Relaxed structures from a DFT study of the Σ3 (112)[1-10] symmetric tilt grain boundary in L12 Al3Sc

They can include metastable forms and reference structures, such as a clean host or a free molecule. Learned potentials proposed many of the starting structures, and made any amorphous part.

One form of the boundary (90 Al and 30 Sc atoms), relaxed in r2SCAN:
120
Lattice="11.5587 0 0 0 7.0782 0 0 0 25.6101" pbc="T T T"
Al 0 4.618 0.661
Sc 2.893 4.608 0.677
Al 5.779 4.59 0.662
Sc 8.665 4.608 0.677
Al 1.433 2.243 1.391
Al 4.329 2.217 1.383
Al 7.229 2.217 1.383
Al 10.125 2.243 1.391
Sc 5.779 6.947 2.248
Sc 0 6.98 2.318
Al 2.903 6.953 2.296
Al 8.655 6.953 2.296
Al 1.495 4.694 3.287
Al 10.064 4.694 3.287
Al 4.357 4.661 3.398
Al 7.201 4.661 3.398
Al 5.779 2.243 3.804
Sc 2.883 2.273 3.761
Sc 8.676 2.273 3.761
Al 0 2.345 3.861
Al 1.562 7.029 4.826
Al 4.351 6.985 4.825
Al 7.208 6.985 4.825
Al 9.997 7.029 4.826
Sc 0 4.834 5.842
Al 1.485 2.38 6.134
Al 10.073 2.38 6.134
Al 4.392 2.465 6.071
Al 7.167 2.465 6.071
Sc 2.957 4.869 6.577
Sc 8.602 4.869 6.577
Al 5.779 4.961 6.584
Al 1.39 0.054 7.544
Al 10.169 0.054 7.544
Al 4.373 0.135 7.58
Al 7.185 0.135 7.58
Sc 0 2.462 8.497
Al 2.901 2.508 8.464
Sc 5.779 2.516 8.494
Al 8.658 2.508 8.464
Al 1.423 4.857 9.128
Al 10.135 4.857 9.128
Al 4.335 4.877 9.19
Al 7.223 4.877 9.19
Al 0 0.097 10.073
Sc 2.884 0.112 10.076
Al 5.779 0.117 10.075
Sc 8.675 0.112 10.076
Al 1.445 2.458 10.941
Al 4.334 2.469 10.946
Al 7.225 2.469 10.946
Al 10.113 2.458 10.941
Sc 0 4.822 11.696
Al 2.882 4.826 11.706
Sc 5.779 4.843 11.718
Al 8.676 4.826 11.706
Al 1.44 0.113 12.588
Al 4.327 0.126 12.578
Al 7.232 0.126 12.578
Al 10.119 0.113 12.588
Al 0 2.461 13.466
Sc 2.893 2.471 13.482
Al 5.779 2.488 13.468
Sc 8.665 2.471 13.482
Al 1.433 4.836 14.196
Al 10.125 4.836 14.196
Al 4.329 4.861 14.188
Al 7.229 4.861 14.188
Sc 0 0.098 15.123
Al 2.903 0.125 15.101
Sc 5.779 0.131 15.054
Al 8.655 0.125 15.101
Al 1.495 2.384 16.092
Al 10.064 2.384 16.092
Al 4.357 2.417 16.203
Al 7.201 2.417 16.203
Sc 2.883 4.805 16.566
Al 5.779 4.835 16.609
Sc 8.676 4.805 16.566
Al 0 4.733 16.666
Al 1.562 0.049 17.631
Al 9.997 0.049 17.631
Al 4.351 0.094 17.63
Al 7.208 0.094 17.63
Sc 0 2.244 18.647
Al 4.392 4.613 18.877
Al 7.167 4.613 18.877
Al 1.485 4.699 18.939
Al 10.073 4.699 18.939
Al 5.779 2.117 19.389
Sc 2.957 2.21 19.382
Sc 8.602 2.21 19.382
Al 1.39 7.025 20.349
Al 10.169 7.025 20.349
Al 4.373 6.943 20.385
Al 7.185 6.943 20.385
Sc 0 4.616 21.303
Al 2.901 4.571 21.269
Sc 5.779 4.563 21.299
Al 8.658 4.571 21.269
Al 1.423 2.221 21.933
Al 10.135 2.221 21.933
Al 4.335 2.202 21.995
Al 7.223 2.202 21.995
Al 0 6.981 22.878
Sc 2.884 6.966 22.881
Al 5.779 6.961 22.88
Sc 8.675 6.966 22.881
Al 1.445 4.62 23.746
Al 10.113 4.62 23.746
Al 4.334 4.61 23.751
Al 7.225 4.61 23.751
Sc 5.779 2.235 24.523
Sc 0 2.256 24.501
Al 2.882 2.252 24.511
Al 8.676 2.252 24.511
Al 1.44 6.965 25.393
Al 4.327 6.952 25.383
Al 7.232 6.952 25.383
Al 10.119 6.965 25.393

One form of the boundary (54 Al and 18 Sc atoms), relaxed in r2SCAN:
72
Lattice="5.7793 0 0 0 7.0782 0 0 0 30.6611" pbc="T T T"
Sc 2.119 6.118 0.586
Al 5.01 6.125 0.576
Al 0.676 3.753 1.43
Al 3.571 3.759 1.431
Al 2.123 1.393 2.288
Sc 5.015 1.402 2.293
Al 0.676 6.119 3.091
Al 3.56 6.12 3.087
Sc 2.111 3.762 3.928
Al 5.002 3.755 3.961
Al 0.661 1.432 4.848
Al 3.554 1.411 4.797
Al 2.125 6.136 5.594
Sc 5.015 6.148 5.561
Al 3.572 3.739 6.412
Al 0.66 3.776 6.493
Sc 2.142 1.398 7.361
Al 5.022 1.364 7.649
Al 3.595 6.027 7.967
Al 0.675 6.126 8.052
Al 0.834 3.427 9.22
Sc 3.686 3.393 9.272
Al 5.1 5.648 10.241
Al 2.198 5.658 10.192
Al 3.65 0.923 10.687
Sc 0.754 0.974 10.783
Al 2.214 3.307 11.744
Al 5.109 3.299 11.733
Al 0.765 5.71 12.625
Sc 3.653 5.689 12.64
Al 2.21 0.972 13.382
Al 5.102 0.971 13.386
Sc 0.767 3.325 14.248
Al 3.653 3.316 14.265
Al 2.21 5.678 15.113
Al 5.109 5.683 15.107
Al 0.77 0.954 15.906
Sc 3.661 0.96 15.917
Al 2.208 3.319 16.762
Al 5.103 3.325 16.761
Sc 0.764 5.676 17.623
Al 3.657 5.685 17.618
Al 2.219 0.959 18.417
Al 5.104 0.96 18.421
Al 0.777 3.323 19.291
Sc 3.668 3.316 19.259
Al 2.225 5.667 20.127
Al 5.118 5.646 20.178
Sc 0.764 0.93 20.891
Al 3.654 0.942 20.925
Al 2.207 3.34 21.742
Al 5.119 3.303 21.824
Sc 3.637 5.68 22.691
Al 0.757 5.714 22.98
Al 2.184 1.051 23.298
Al 5.104 0.952 23.382
Sc 2.093 3.685 24.602
Al 4.946 3.651 24.551
Al 3.582 1.42 25.523
Al 0.68 1.431 25.572
Al 2.129 6.156 26.017
Sc 5.025 6.104 26.114
Al 0.67 3.779 27.064
Al 3.566 3.771 27.075
Sc 2.126 1.389 27.971
Al 5.015 1.368 27.955
Al 0.677 6.107 28.716
Al 3.57 6.106 28.712
Al 2.126 3.762 29.595
Sc 5.013 3.753 29.578
Al 0.671 1.395 30.437
Al 3.569 1.4 30.444

One form of the boundary (102 Al and 34 Sc atoms), relaxed in r2SCAN:
136
Lattice="5.7793 0 0 0 14.1564 0 0 0 29.1236" pbc="T T T"
Al 1.445 3.455 0.17
Sc 4.335 3.469 0.178
Al 1.445 10.523 0.182
Sc 4.335 10.533 0.184
Al 0.004 1.08 0.902
Al 2.885 1.08 0.902
Al 0.003 8.159 1.09
Al 2.887 8.159 1.09
Sc 1.445 12.88 1.799
Al 4.335 12.895 1.798
Al 4.335 5.82 1.947
Sc 1.445 5.826 2.004
Al 0.006 3.431 2.613
Al 2.883 3.431 2.613
Al 2.895 10.526 2.692
Al 5.774 10.526 2.692
Al 1.445 1.067 3.413
Sc 4.335 1.09 3.412
Sc 4.335 8.161 3.615
Al 1.445 8.167 3.656
Al 2.895 12.933 4.323
Al 5.774 12.933 4.323
Al 0.014 5.858 4.745
Al 2.875 5.858 4.745
Sc 1.445 3.397 5.011
Al 4.335 3.479 5.023
Sc 1.445 10.615 5.123
Al 4.335 10.574 5.191
Al 2.894 1.131 5.914
Al 5.775 1.131 5.914
Al 0.044 8.183 6.202
Al 2.846 8.183 6.202
Al 1.445 12.997 6.825
Sc 4.335 13.032 6.931
Al 2.953 3.621 7.351
Al 5.716 3.621 7.351
Al 0.026 10.675 7.547
Al 2.864 10.675 7.547
Sc 1.445 6.063 7.913
Al 4.335 6.136 7.915
Sc 1.445 1.26 8.354
Al 4.335 1.28 8.433
Al 2.919 8.359 8.967
Al 5.75 8.359 8.967
Sc 4.335 3.741 9.788
Al 1.445 3.769 9.826
Sc 4.335 10.699 9.916
Al 1.445 10.765 9.887
Al 2.903 13.262 9.862
Al 5.766 13.262 9.862
Al 2.891 6.048 10.558
Al 5.778 6.048 10.558
Al 4.335 1.305 11.286
Sc 1.445 1.285 11.381
Sc 1.445 8.334 11.487
Al 4.335 8.327 11.473
Al 2.891 3.65 12.244
Al 5.778 3.65 12.244
Al 2.896 10.664 12.301
Al 5.773 10.664 12.301
Sc 4.335 13.082 12.837
Al 1.445 13.051 12.982
Al 1.445 5.992 13.113
Sc 4.335 5.995 13.106
Al 2.896 1.251 13.84
Al 5.773 1.251 13.84
Al 2.894 8.323 13.993
Al 5.775 8.323 13.993
Sc 1.445 3.624 14.746
Al 4.335 3.634 14.743
Sc 1.445 10.687 14.739
Al 4.335 10.701 14.731
Al 2.894 13.076 15.463
Al 5.775 13.076 15.463
Al 2.892 5.997 15.651
Al 5.777 5.997 15.651
Al 1.445 1.262 16.36
Sc 4.335 1.276 16.36
Al 1.445 8.337 16.509
Sc 4.335 8.33 16.566
Al 2.896 10.725 17.175
Al 5.773 10.725 17.175
Al 0.005 3.631 17.254
Al 2.884 3.631 17.254
Sc 1.445 13.066 17.974
Al 4.335 13.09 17.975
Sc 1.445 5.996 18.177
Al 4.335 5.989 18.217
Al 0.005 1.223 18.884
Al 2.885 1.223 18.884
Al 2.904 8.298 19.307
Al 5.765 8.298 19.307
Al 1.445 10.678 19.585
Sc 4.335 10.76 19.573
Sc 4.335 3.542 19.685
Al 1.445 3.582 19.753
Al 0.005 13.025 20.476
Al 2.885 13.025 20.476
Al 2.934 5.973 20.764
Al 5.735 5.973 20.764
Al 4.335 1.159 21.387
Sc 1.445 1.125 21.493
Al 0.064 10.535 21.913
Al 2.826 10.535 21.913
Al 2.915 3.482 22.109
Al 5.754 3.482 22.109
Al 1.445 8.021 22.476
Sc 4.335 8.093 22.474
Sc 4.335 12.896 22.916
Al 1.445 12.877 22.995
Al 0.029 5.797 23.529
Al 2.861 5.797 23.529
Sc 1.445 10.416 24.35
Al 0.014 0.894 24.424
Al 2.876 0.894 24.424
Al 4.335 3.391 24.449
Al 4.335 10.387 24.388
Sc 1.445 3.457 24.478
Al 0.002 8.108 25.12
Al 2.888 8.108 25.12
Al 1.445 12.852 25.847
Sc 4.335 12.871 25.943
Al 1.445 5.829 26.035
Sc 4.335 5.823 26.048
Al 0.001 10.507 26.806
Al 2.889 10.507 26.806
Al 0.006 3.492 26.862
Al 2.883 3.492 26.862
Sc 1.445 1.075 27.399
Al 4.335 1.105 27.544
Sc 1.445 8.161 27.668
Al 4.335 8.164 27.675
Al 0.006 12.906 28.402
Al 2.883 12.906 28.402
Al 0.005 5.833 28.554
Al 2.885 5.833 28.554

One form of the boundary (48 Al and 16 Sc atoms), relaxed in r2SCAN:
64
Lattice="5.7793 0 0 0 7.0782 0 0 0 27.6763" pbc="T T T"
Al 0 3.539 0.444
Sc 2.89 3.539 0.444
Al 1.443 1.181 1.266
Al 4.337 1.181 1.266
Sc 0 5.902 2.133
Al 2.89 5.878 2.145
Al 1.444 3.554 2.982
Al 4.335 3.554 2.982
Al 0 1.204 3.747
Sc 2.89 1.178 3.716
Al 1.448 5.89 4.685
Al 4.331 5.89 4.685
Al 2.89 3.558 5.519
Sc 0 3.589 5.555
Al 1.426 1.161 6.105
Al 4.353 1.161 6.105
Sc 2.89 5.934 7.363
Al 0 6.032 7.363
Al 1.426 1.161 8.62
Al 4.353 1.161 8.62
Sc 0 3.589 9.17
Al 2.89 3.558 9.207
Al 1.448 5.89 10.041
Al 4.331 5.89 10.041
Al 0 1.204 10.979
Sc 2.89 1.178 11.009
Al 1.444 3.554 11.744
Al 4.335 3.554 11.744
Sc 0 5.902 12.592
Al 2.89 5.878 12.581
Al 1.443 1.181 13.459
Al 4.337 1.181 13.459
Al 0 3.539 14.282
Sc 2.89 3.539 14.282
Al 1.443 5.897 15.104
Al 4.337 5.897 15.104
Sc 0 1.176 15.971
Al 2.89 1.2 15.983
Al 1.444 3.524 16.82
Al 4.335 3.524 16.82
Al 0 5.874 17.585
Sc 2.89 5.9 17.554
Al 1.448 1.188 18.523
Al 4.331 1.188 18.523
Sc 0 3.489 19.393
Al 2.89 3.52 19.357
Al 1.426 5.917 19.943
Al 4.353 5.917 19.943
Al 0 1.046 21.201
Sc 2.89 1.144 21.201
Al 1.426 5.917 22.458
Al 4.353 5.917 22.458
Sc 0 3.489 23.008
Al 2.89 3.52 23.045
Al 1.448 1.188 23.879
Al 4.331 1.188 23.879
Al 0 5.874 24.817
Sc 2.89 5.9 24.847
Al 1.444 3.524 25.582
Al 4.335 3.524 25.582
Sc 0 1.176 26.43
Al 2.89 1.2 26.419
Al 1.443 5.897 27.298
Al 4.337 5.897 27.298

One form of the boundary (48 Al and 16 Sc atoms), relaxed in r2SCAN:
64
Lattice="5.7793 0 0 0 7.0782 0 0 0 27.6762" pbc="T T T"
Al 1.447 1.181 0.385
Al 4.332 1.181 0.385
Al 0 5.878 1.264
Sc 2.89 5.902 1.253
Al 1.445 3.554 2.101
Al 4.334 3.554 2.101
Sc 0 1.178 2.835
Al 2.89 1.204 2.866
Al 1.442 5.89 3.804
Al 4.338 5.89 3.804
Al 0 3.558 4.638
Sc 2.89 3.589 4.674
Al 1.464 1.161 5.224
Al 4.316 1.161 5.224
Sc 0 5.934 6.482
Al 2.89 6.032 6.482
Al 1.464 1.161 7.739
Al 4.316 1.161 7.739
Al 0 3.558 8.326
Sc 2.89 3.589 8.29
Al 1.442 5.89 9.16
Al 4.338 5.89 9.16
Sc 0 1.178 10.128
Al 2.89 1.204 10.098
Al 1.445 3.554 10.863
Al 4.334 3.554 10.863
Al 0 5.878 11.7
Sc 2.89 5.902 11.711
Al 1.447 1.181 12.579
Al 4.332 1.181 12.579
Sc 0 3.539 13.401
Al 2.89 3.539 13.401
Al 1.447 5.897 14.223
Al 4.332 5.897 14.223
Al 0 1.2 15.102
Sc 2.89 1.176 15.091
Al 1.445 3.524 15.939
Al 4.334 3.524 15.939
Sc 0 5.9 16.674
Al 2.89 5.874 16.704
Al 1.442 1.188 17.642
Al 4.338 1.188 17.642
Al 0 3.52 18.476
Sc 2.89 3.489 18.513
Al 1.464 5.917 19.063
Al 4.316 5.917 19.063
Al 2.89 1.046 20.32
Sc 0 1.144 20.32
Al 1.464 5.917 21.578
Al 4.316 5.917 21.578
Sc 2.89 3.489 22.128
Al 0 3.52 22.164
Al 1.442 1.188 22.998
Al 4.338 1.188 22.998
Al 2.89 5.874 23.936
Sc 0 5.9 23.967
Al 1.445 3.524 24.701
Al 4.334 3.524 24.701
Al 0 1.2 25.538
Sc 2.89 1.176 25.549
Al 1.447 5.897 26.417
Al 4.332 5.897 26.417
Sc 0 3.539 27.239
Al 2.89 3.539 27.239

One form of the boundary (90 Al and 30 Sc atoms), relaxed in r2SCAN:
120
Lattice="5.7793 0 0 0 14.1564 0 0 0 25.8189" pbc="T T T"
Al 0 5.795 0.374
Sc 2.89 5.771 0.381
Al 0 12.87 0.444
Sc 2.89 12.852 0.446
Al 1.438 3.399 1.282
Al 4.341 3.399 1.282
Al 1.439 10.487 1.289
Al 4.34 10.487 1.289
Al 2.89 8.147 2.146
Al 2.89 1.051 2.154
Sc 0 8.153 2.167
Sc 0 1.071 2.288
Al 1.438 5.77 2.837
Al 4.341 5.77 2.837
Al 1.443 12.838 2.906
Al 4.336 12.838 2.906
Sc 2.89 3.44 3.741
Al 0 3.433 3.82
Al 0 10.504 3.823
Sc 2.89 10.519 3.791
Al 1.439 8.258 4.902
Al 4.341 8.258 4.902
Sc 0 5.857 5.195
Al 2.89 5.97 5.198
Sc 0 12.948 5.279
Al 2.89 12.963 5.328
Al 1.434 1.343 5.389
Al 4.346 1.343 5.389
Al 1.409 10.553 6.378
Al 4.37 10.553 6.378
Al 0 3.558 6.713
Sc 2.89 3.581 6.768
Al 1.443 5.978 7.553
Al 4.336 5.978 7.553
Al 1.474 13.064 7.633
Al 4.305 13.064 7.633
Sc 0 8.406 8.129
Al 2.89 8.5 8.122
Al 2.89 1.249 8.347
Sc 0 1.268 8.288
Al 1.443 3.62 9.201
Al 4.336 3.62 9.201
Al 1.474 10.735 9.15
Al 4.306 10.735 9.15
Al 0 6.045 10.005
Sc 2.89 6.024 10
Al 0 13.096 10.06
Sc 2.89 13.098 10.089
Al 1.451 8.4 10.76
Al 4.328 8.4 10.76
Al 1.444 1.3 10.857
Al 4.335 1.3 10.857
Sc 0 3.66 11.69
Al 2.89 3.662 11.693
Sc 0 10.731 11.675
Al 2.89 10.732 11.671
Al 1.449 6.016 12.513
Al 4.33 6.016 12.513
Al 1.44 13.084 12.573
Al 4.339 13.084 12.573
Al 0 8.361 13.283
Sc 2.89 8.385 13.29
Al 0 1.286 13.354
Sc 2.89 1.304 13.355
Al 1.439 3.669 14.199
Al 4.34 3.669 14.199
Al 1.438 10.757 14.191
Al 4.341 10.757 14.191
Sc 0 6.003 15.077
Al 2.89 6.01 15.055
Al 2.89 13.105 15.063
Sc 0 13.086 15.197
Al 1.438 8.386 15.746
Al 4.341 8.386 15.746
Al 1.443 1.318 15.816
Al 4.336 1.318 15.816
Sc 2.89 3.638 16.701
Al 0 3.653 16.732
Al 0 10.724 16.729
Sc 2.89 10.717 16.651
Al 1.439 5.899 17.812
Al 4.341 5.899 17.812
Al 2.89 8.186 18.107
Sc 0 8.3 18.105
Sc 0 1.208 18.188
Al 2.89 1.193 18.238
Al 1.434 12.814 18.299
Al 4.346 12.814 18.299
Al 1.409 3.603 19.287
Al 4.37 3.603 19.287
Al 0 10.598 19.623
Sc 2.89 10.576 19.678
Al 1.474 1.092 20.543
Al 4.305 1.092 20.543
Al 1.443 8.179 20.462
Al 4.336 8.179 20.462
Al 2.89 5.656 21.031
Sc 0 5.751 21.038
Sc 0 12.889 21.198
Al 2.89 12.908 21.256
Al 1.474 3.422 22.06
Al 4.306 3.422 22.06
Al 1.443 10.537 22.111
Al 4.336 10.537 22.111
Al 0 8.111 22.914
Sc 2.89 8.132 22.909
Al 0 1.061 22.969
Sc 2.89 1.059 22.999
Al 1.451 5.756 23.669
Al 4.328 5.756 23.669
Al 1.444 12.856 23.766
Al 4.335 12.856 23.766
Sc 0 3.425 24.585
Al 2.89 3.424 24.581
Sc 0 10.497 24.599
Al 2.89 10.495 24.602
Al 1.449 8.14 25.422
Al 4.33 8.14 25.422
Al 1.44 1.073 25.483
Al 4.339 1.073 25.483

The boundary's supercell (180 Al and 60 Sc atoms), relaxed in r2SCAN:
240
Lattice="11.5587 7.0782 0 -11.5587 7.0782 0 0 0 25.6101" pbc="T T T"
Al -5.779 4.589 0.661
Sc -2.893 4.605 0.676
Al 0 4.618 0.657
Sc 2.893 4.605 0.676
Al 5.779 4.589 0.661
Sc -2.893 11.684 0.676
Al 0 11.696 0.657
Sc 2.893 11.684 0.677
Al -1.433 2.243 1.388
Al 1.433 2.243 1.388
Al -7.229 9.294 1.38
Al -4.33 9.294 1.38
Al -1.433 9.321 1.388
Al 1.433 9.321 1.388
Al 4.33 9.294 1.38
Al 7.229 9.294 1.38
Sc -5.779 6.947 2.247
Sc 5.779 6.947 2.247
Al -8.658 6.957 2.289
Al -2.901 6.957 2.289
Sc 0 6.982 2.313
Al 2.901 6.957 2.289
Al 8.658 6.957 2.289
Sc 0 14.06 2.313
Al -1.493 4.696 3.278
Al 1.493 4.696 3.278
Al -1.493 11.774 3.278
Al 1.493 11.774 3.278
Al -7.2 4.662 3.384
Al -4.358 4.662 3.383
Al 4.359 4.662 3.383
Al 7.2 4.662 3.383
Sc -2.883 2.277 3.761
Sc 2.883 2.277 3.761
Al -5.779 9.319 3.804
Al 5.779 9.319 3.804
Sc -2.883 9.355 3.761
Sc 2.883 9.355 3.761
Al 0 2.344 3.86
Al 0 9.422 3.861
Al -9.999 7.033 4.823
Al -7.209 6.987 4.823
Al -4.349 6.987 4.823
Al -1.559 7.033 4.823
Al 1.559 7.033 4.823
Al 4.349 6.987 4.823
Al 7.209 6.987 4.823
Al 9.999 7.033 4.823
Sc 0 4.835 5.838
Sc 0 11.913 5.838
Al -1.48 2.382 6.135
Al 1.481 2.382 6.135
Al -7.168 9.543 6.073
Al -4.391 9.543 6.073
Al -1.481 9.46 6.135
Al 1.481 9.46 6.135
Al 4.391 9.543 6.073
Al 7.168 9.543 6.073
Sc -2.955 4.868 6.582
Sc 2.955 4.868 6.582
Al -5.779 4.958 6.595
Al 5.779 4.958 6.595
Sc -2.956 11.946 6.582
Sc 2.955 11.946 6.581
Al -10.173 7.135 7.545
Al -1.386 7.135 7.545
Al 1.386 7.135 7.545
Al 10.173 7.135 7.545
Al -7.183 7.213 7.582
Al -4.376 7.213 7.582
Al 4.376 7.214 7.582
Al 7.183 7.213 7.582
Al -2.897 2.503 8.466
Sc 0 2.467 8.498
Al 2.897 2.503 8.466
Sc 0 9.545 8.498
Sc -5.779 9.597 8.492
Al -2.897 9.581 8.466
Al 2.897 9.582 8.466
Sc 5.779 9.597 8.492
Al -1.424 4.858 9.132
Al 1.424 4.858 9.132
Al -1.424 11.936 9.132
Al 1.424 11.936 9.132
Al -7.226 4.876 9.194
Al -4.333 4.876 9.195
Al 4.333 4.876 9.195
Al 7.225 4.876 9.195
Al 0 0.097 10.075
Sc -8.674 7.188 10.076
Al -5.779 7.196 10.077
Sc -2.884 7.189 10.076
Al 0 7.175 10.075
Sc 2.884 7.189 10.076
Al 5.779 7.196 10.077
Sc 8.674 7.188 10.076
Al -1.446 2.455 10.942
Al 1.446 2.455 10.942
Al -7.223 9.546 10.948
Al -4.336 9.546 10.948
Al -1.446 9.533 10.942
Al 1.446 9.533 10.941
Al 4.336 9.546 10.947
Al 7.223 9.546 10.948
Sc -5.779 4.843 11.72
Al -2.883 4.827 11.706
Sc 0 4.818 11.694
Al 2.883 4.827 11.706
Sc 5.779 4.843 11.72
Al -2.883 11.905 11.706
Sc 0 11.896 11.694
Al 2.883 11.906 11.706
Al -10.119 7.192 12.585
Al -7.23 7.205 12.577
Al -4.329 7.205 12.577
Al -1.44 7.192 12.585
Al 1.44 7.192 12.585
Al 4.329 7.205 12.577
Al 7.23 7.205 12.577
Al 10.119 7.192 12.585
Sc -2.893 2.473 13.482
Al 0 2.46 13.462
Sc 2.893 2.473 13.481
Al 0 9.538 13.462
Al -5.779 9.567 13.467
Sc -2.893 9.551 13.481
Sc 2.893 9.551 13.481
Al 5.779 9.567 13.466
Al -1.433 4.835 14.193
Al 1.433 4.835 14.193
Al -7.229 4.863 14.185
Al -4.33 4.863 14.185
Al 4.33 4.863 14.185
Al 7.229 4.863 14.185
Al -1.433 11.913 14.193
Al 1.433 11.913 14.193
Sc 0 0.096 15.118
Al -8.658 7.2 15.094
Sc -5.779 7.21 15.052
Al -2.901 7.2 15.094
Sc 0 7.174 15.118
Al 2.901 7.2 15.094
Sc 5.779 7.21 15.053
Al 8.658 7.199 15.094
Al -1.493 2.382 16.084
Al 1.493 2.382 16.083
Al -1.493 9.46 16.083
Al 1.493 9.46 16.083
Al -7.2 9.494 16.188
Al -4.359 9.494 16.188
Al 4.358 9.494 16.188
Al 7.2 9.494 16.189
Al -5.779 4.838 16.609
Sc -2.883 4.801 16.566
Sc 2.883 4.801 16.566
Al 5.779 4.837 16.609
Sc -2.883 11.879 16.566
Sc 2.883 11.879 16.566
Al 0 4.734 16.666
Al 0 11.812 16.665
Al -9.999 7.124 17.628
Al -1.559 7.124 17.628
Al 1.559 7.124 17.628
Al 9.999 7.124 17.628
Al -7.209 7.17 17.628
Al -4.349 7.17 17.628
Al 4.349 7.17 17.628
Al 7.209 7.169 17.628
Sc 0 2.243 18.643
Sc 0 9.321 18.643
Al -7.168 4.614 18.878
Al -4.391 4.614 18.878
Al 4.391 4.614 18.878
Al 7.168 4.613 18.878
Al -1.481 4.696 18.94
Al 1.481 4.696 18.94
Al -1.481 11.774 18.94
Al 1.48 11.774 18.94
Sc -2.956 2.211 19.386
Sc 2.956 2.211 19.387
Al -5.779 9.198 19.4
Al 5.779 9.198 19.4
Sc -2.955 9.289 19.387
Sc 2.955 9.289 19.387
Al -10.173 7.021 20.35
Al 10.173 7.021 20.35
Al -7.183 6.943 20.388
Al -4.376 6.943 20.387
Al 4.376 6.943 20.387
Al 7.183 6.943 20.387
Al -1.386 7.021 20.35
Al 1.386 7.021 20.35
Sc -5.779 4.559 21.297
Al -2.897 4.575 21.271
Sc 0 4.611 21.303
Al 2.897 4.575 21.271
Sc 5.779 4.559 21.297
Al -2.897 11.653 21.271
Sc 0 11.689 21.303
Al 2.897 11.653 21.271
Al -1.424 2.22 21.937
Al 1.424 2.22 21.937
Al -1.424 9.298 21.937
Al 1.424 9.298 21.937
Al -7.225 9.281 22
Al -4.333 9.281 22
Al 4.333 9.281 22
Al 7.226 9.281 21.999
Sc -8.674 6.968 22.881
Al -5.779 6.96 22.882
Sc -2.884 6.968 22.882
Al 0 6.981 22.88
Sc 2.884 6.968 22.882
Al 5.779 6.96 22.882
Sc 8.674 6.968 22.881
Al 0 14.059 22.88
Al -1.446 4.623 23.746
Al 1.446 4.623 23.747
Al -1.446 11.702 23.747
Al 1.446 11.702 23.747
Al -7.223 4.61 23.753
Al -4.336 4.61 23.752
Al 4.336 4.61 23.753
Al 7.223 4.61 23.753
Al -2.883 2.251 24.511
Sc 0 2.26 24.499
Al 2.883 2.251 24.511
Sc -5.779 9.314 24.525
Al -2.883 9.329 24.511
Sc 0 9.338 24.499
Al 2.883 9.329 24.511
Sc 5.779 9.314 24.525
Al -10.119 6.965 25.39
Al -7.23 6.951 25.382
Al -4.329 6.951 25.382
Al -1.44 6.965 25.39
Al 1.44 6.965 25.39
Al 4.329 6.952 25.382
Al 7.23 6.951 25.382
Al 10.119 6.965 25.39

The cleaved cell (90 Al and 30 Sc atoms, net moment 1.5 μB), relaxed in r2SCAN:
120
Lattice="11.5587 0 0 0 7.0782 0 0 0 38.6101" pbc="T T F"
Al 1.605 2.491 7.154
Al 4.345 2.49 7.175
Al 7.214 2.49 7.175
Al 9.955 2.491 7.154
Sc 0 4.951 7.438
Al 5.78 4.903 7.84
Sc 2.954 4.851 7.924
Sc 8.605 4.851 7.924
Al 1.489 0.158 8.641
Al 10.07 0.158 8.641
Al 4.369 0.139 8.702
Al 7.191 0.139 8.702
Sc 0 2.497 9.566
Al 2.898 2.472 9.611
Al 8.661 2.472 9.611
Sc 5.78 2.487 9.659
Al 1.41 4.883 10.325
Al 10.149 4.883 10.325
Al 4.341 4.858 10.421
Al 7.218 4.858 10.421
Al 0 0.145 11.19
Al 5.78 0.121 11.225
Sc 2.891 0.128 11.274
Sc 8.668 0.128 11.274
Al 1.435 2.494 12.091
Al 4.334 2.481 12.124
Al 7.225 2.481 12.124
Al 10.124 2.494 12.091
Al 2.883 4.845 12.904
Al 8.676 4.845 12.904
Sc 0 4.871 12.881
Sc 5.78 4.859 12.923
Al 1.438 0.148 13.757
Al 4.326 0.146 13.759
Al 7.233 0.146 13.759
Al 10.121 0.148 13.757
Al 0 2.493 14.63
Al 5.78 2.501 14.644
Sc 2.891 2.492 14.664
Sc 8.669 2.492 14.664
Al 1.43 4.857 15.373
Al 4.329 4.877 15.368
Al 7.23 4.877 15.368
Al 10.129 4.857 15.373
Sc 5.78 0.142 16.234
Sc 0 0.121 16.296
Al 2.902 0.139 16.271
Al 8.657 0.139 16.271
Al 1.49 2.396 17.264
Al 10.069 2.396 17.264
Al 4.357 2.424 17.373
Al 7.202 2.424 17.373
Sc 2.883 4.814 17.741
Sc 8.676 4.814 17.741
Al 0 4.749 17.842
Al 5.78 4.848 17.787
Al 1.562 0.052 18.809
Al 4.349 0.098 18.81
Al 7.211 0.098 18.81
Al 9.997 0.052 18.809
Sc 0 2.24 19.82
Al 4.387 4.597 20.051
Al 7.173 4.597 20.051
Al 1.493 4.687 20.113
Al 10.066 4.687 20.113
Al 5.78 2.101 20.576
Sc 2.954 2.195 20.581
Sc 8.605 2.195 20.581
Al 1.392 7.008 21.528
Al 10.168 7.008 21.528
Al 4.372 6.924 21.565
Al 7.187 6.924 21.565
Al 2.901 4.55 22.447
Al 8.659 4.55 22.447
Sc 5.78 4.541 22.467
Sc 0 4.592 22.465
Al 1.427 2.204 23.125
Al 10.132 2.204 23.125
Al 4.333 2.186 23.185
Al 7.226 2.186 23.185
Al 0 6.97 24.038
Sc 2.887 6.945 24.069
Sc 8.672 6.945 24.069
Al 5.78 6.951 24.05
Al 1.449 4.588 24.903
Al 4.334 4.584 24.914
Al 7.225 4.584 24.914
Al 10.11 4.588 24.903
Sc 0 2.237 25.689
Al 2.888 2.23 25.703
Sc 5.78 2.23 25.708
Al 8.671 2.23 25.703
Al 1.438 6.948 26.557
Al 4.344 6.945 26.562
Al 7.216 6.945 26.562
Al 10.122 6.948 26.557
Sc 2.889 4.576 27.388
Sc 8.671 4.576 27.388
Al 0 4.572 27.45
Al 5.78 4.57 27.463
Al 1.432 2.232 28.227
Al 4.347 2.23 28.231
Al 7.212 2.23 28.231
Al 10.127 2.232 28.227
Sc 0 6.937 29.039
Al 2.888 6.957 29.018
Al 8.672 6.957 29.018
Sc 5.78 6.933 29.051
Al 1.441 4.612 30.014
Al 4.341 4.608 30.018
Al 7.219 4.608 30.018
Al 10.118 4.612 30.014
Sc 2.889 2.26 30.68
Sc 8.67 2.26 30.68
Al 0 2.307 30.834
Al 5.78 2.303 30.844
Al 1.511 7.023 31.456
Al 4.253 7.018 31.456
Al 7.306 7.018 31.456
Al 10.048 7.023 31.456
